Relaxed surfaces of K3SbO4 (P-1)

Miller indices refer to the conventional cell with roughly a = 6.3 Å, b = 6.4 Å, c = 7.5 Å, alpha = 101.7°, beta = 97.3°, gamma = 105.9°. A slab's termination, or an adsorbate's site, needn't be the most stable one. Unless it was free, the lattice is the bulk crystal's, which may come from another functional.

A (101) slab (18 K, 24 O and 6 Sb atoms), relaxed in r2SCAN+rVV10:
48
Lattice="6.4432 0 0 0.1767 10.3386 0 0 0 27.3641" pbc="T T F"
O 4.93 10.208 7.838
K 6.227 5.399 8.021
O 6.357 2.731 8.198
K 2.559 3.454 8.214
K 2.409 9.69 8.623
Sb 5.422 1.249 8.902
O 1.435 7.318 8.918
O 3.953 5.645 9.101
K 5.546 8.239 9.727
O 3.922 1.918 9.874
Sb 2.509 6.308 10.132
O 0.145 0.453 10.171
O 1.205 4.936 10.383
K 5.242 4.071 10.869
K 1.667 2.468 11.135
O 3.127 7.939 11.077
O 3.367 5.57 11.982
K 1.308 9.481 12.17
K 4.652 0.732 12.301
O 5.401 8.426 12.545
Sb 3.972 7.216 12.89
O 6.289 2.956 13.093
K 0.83 5.472 13.192
O 2.25 1.319 13.45
O 2.503 7.875 13.914
K 3.924 3.722 14.173
O 4.908 6.238 14.271
Sb 0.782 1.978 14.474
O 5.796 0.768 14.819
K 6.545 8.462 15.063
K 3.622 10.052 15.194
O 1.386 3.624 15.382
K 3.087 6.725 16.229
O 1.627 1.255 16.287
K 5.954 5.123 16.495
O 3.549 4.258 16.981
Sb 2.245 2.886 17.232
O 4.609 8.74 17.193
O 0.832 7.276 17.49
K 5.65 0.955 17.637
O 0.8 3.549 18.263
O 3.319 1.876 18.446
Sb 5.774 7.945 18.462
K 2.522 9.842 18.741
K 2.195 5.74 19.151
O 4.84 6.463 19.166
K 4.97 3.795 19.343
O 6.443 9.325 19.526

A (-111) slab (18 K, 24 O and 6 Sb atoms), relaxed in r2SCAN+rVV10:
48
Lattice="7.6777 0 0 1.6807 9.0234 0 0 0 27.038" pbc="T T F"
K 5.894 0.538 7.793
O 7.355 5.413 7.769
O 7.997 2.169 7.85
K 4.793 6.121 8.148
K 2.88 2.178 8.369
O 5.255 3.292 8.512
Sb 7.112 3.701 8.5
O 5.282 8.612 8.606
K 8.707 6.608 9.792
O 7.726 3.843 10.287
Sb 5.476 8.655 10.504
O 7.396 8.92 10.47
K 0.484 0.964 10.58
O 3.613 7.605 10.566
O 3.108 1.303 11.094
K 5.415 2.644 11.324
K 1.988 3.513 12.019
O 5.605 7.547 12.146
O 4.351 4.905 12.213
K 6.962 5.293 12.339
O 1.767 6.249 12.26
Sb 3.655 6.666 12.32
O 7.56 1.874 12.956
K 8.14 8.496 13.147
K 3.034 0.757 13.891
O 3.613 7.379 14.082
Sb 7.519 2.588 14.718
K 4.212 3.96 14.699
O 1.729 3.004 14.778
O 6.823 4.348 14.825
O 5.569 1.706 14.892
K 1.508 5.74 15.019
K 5.759 6.609 15.714
O 8.066 7.951 15.944
Sb 5.698 0.598 16.534
O 7.561 1.648 16.472
K 3.012 8.29 16.458
O 3.778 0.333 16.568
O 3.448 5.411 16.751
K 2.467 2.646 17.246
O 5.892 0.641 18.432
Sb 4.062 5.553 18.538
O 5.919 5.962 18.526
K 8.294 7.075 18.669
K 6.381 3.132 18.89
O 3.177 7.084 19.188
K 5.28 8.715 19.245
O 3.819 3.841 19.269

A (01-1) slab (12 K, 16 O and 4 Sb atoms), relaxed in r2SCAN+rVV10:
32
Lattice="6.3056 0 0 2.6693 8.3763 0 0 0 24.9862" pbc="T T F"
K 6.33 6.633 7.771
O 4.7 0.65 8.146
K 6.31 3.091 8.266
O 1.735 5.103 8.791
K 3.19 7.592 8.85
O 4.595 5.201 9.054
O 2.499 2.373 9.178
Sb 3.141 4.155 9.708
Sb 4.002 1.03 9.865
O 4.671 2.807 10.449
O 5.224 8.3 10.435
O 5.327 0.097 10.935
K 6.541 5.905 10.941
K 0.942 1.928 11.496
O 2.56 4.502 11.499
K 3.608 6.954 11.982
K 4.495 3.408 13.004
K 4.492 0.058 13.491
O 5.543 5.861 13.487
K 1.562 4.457 14.045
O 6.413 1.889 14.051
O 3.433 7.556 14.537
O 2.879 2.062 14.551
Sb 1.432 0.956 15.122
Sb 4.963 6.207 15.278
O 5.605 7.989 15.808
O 3.508 5.161 15.932
K 4.913 2.771 16.136
O 6.368 5.259 16.195
K 8.099 7.271 16.72
O 0.734 1.336 16.84
K 1.773 3.729 17.215

A (010) slab (12 K, 16 O and 4 Sb atoms), relaxed in r2SCAN+rVV10:
32
Lattice="6.3056 0 0 0.8989 7.4172 0 0 0 27.2785" pbc="T T F"
O 4.617 1.216 7.95
O 3.679 4.343 8.401
Sb 4.063 2.628 9.034
K 4.438 6.595 9.174
K 0.507 0.583 9.253
K 1.088 4.354 9.296
O 2.5 2.103 9.974
O 5.432 2.74 10.357
O 6.33 6.25 11.052
O 2.805 6.578 11.27
K 4.481 4.583 12.02
K 3.869 0.868 12.053
K 0.983 2.327 12.056
Sb 1.353 6.291 12.453
O 0.773 4.622 13.31
O 6.11 0.346 13.475
O 2.96 2.786 13.803
O 2.89 5.927 13.969
Sb 2.31 4.259 14.825
K 1.782 0.805 15.222
K 5.201 2.264 15.225
K 5.488 5.966 15.258
O 0.858 3.971 16.008
O 3.639 4.3 16.226
O 3.639 0.392 16.921
O 0.265 1.03 17.305
K 2.258 2.549 18.026
K 2.576 6.195 17.982
K 5.531 3.954 18.105
Sb 5.008 0.504 18.245
O 6.29 6.206 18.877
O 4.453 1.916 19.329

A (10-1) slab (18 K, 24 O and 6 Sb atoms), relaxed in r2SCAN+rVV10:
48
Lattice="6.4432 0 0 3.1547 8.5693 0 0 0 30.8106" pbc="T T F"
K 2.899 5.367 7.891
K 7.258 2.836 9.133
O 4.739 4.105 9.084
O 7.121 5.511 9.085
O 3.186 1.726 9.226
K 7.89 8.145 9.404
O 4.041 6.803 9.685
Sb 5.552 5.735 10.16
Sb 4.116 2.846 10.466
O 5.56 1.682 10.941
K 1.509 0.4 11.216
O 6.412 6.953 11.386
O 5.022 4.468 11.587
O 2.662 2.981 11.69
K 2.366 5.683 11.873
K 4.321 0.249 12.894
K 6.816 3.048 12.911
K 5.477 6.22 13.805
O 1.955 0.433 13.924
O 2.857 7.425 14.157
K 3.207 2.883 14.399
O 7.864 4.983 14.351
O 5.538 1.606 14.87
Sb 0.596 0.494 15.249
Sb 2.382 6.133 15.562
O 3.883 5.021 15.941
K 6.215 3.744 16.412
O 1.558 1.644 16.46
O 3.276 7.772 16.654
O 7.467 6.194 16.887
K 3.944 0.407 17.006
K 2.606 3.579 17.9
K 5.101 6.378 17.916
K 0.612 0.944 18.937
O 6.759 3.646 19.121
O 4.399 2.159 19.223
O 6.164 8.243 19.425
K 7.913 6.227 19.595
O 3.861 4.945 19.87
Sb 5.305 3.781 20.344
Sb 3.869 0.892 20.65
O 8.535 8.393 21.126
K 4.686 7.052 21.406
O 6.236 4.901 21.585
O 2.3 1.116 21.725
O 4.683 2.522 21.726
K 2.164 3.791 21.678
K 6.522 1.26 22.919
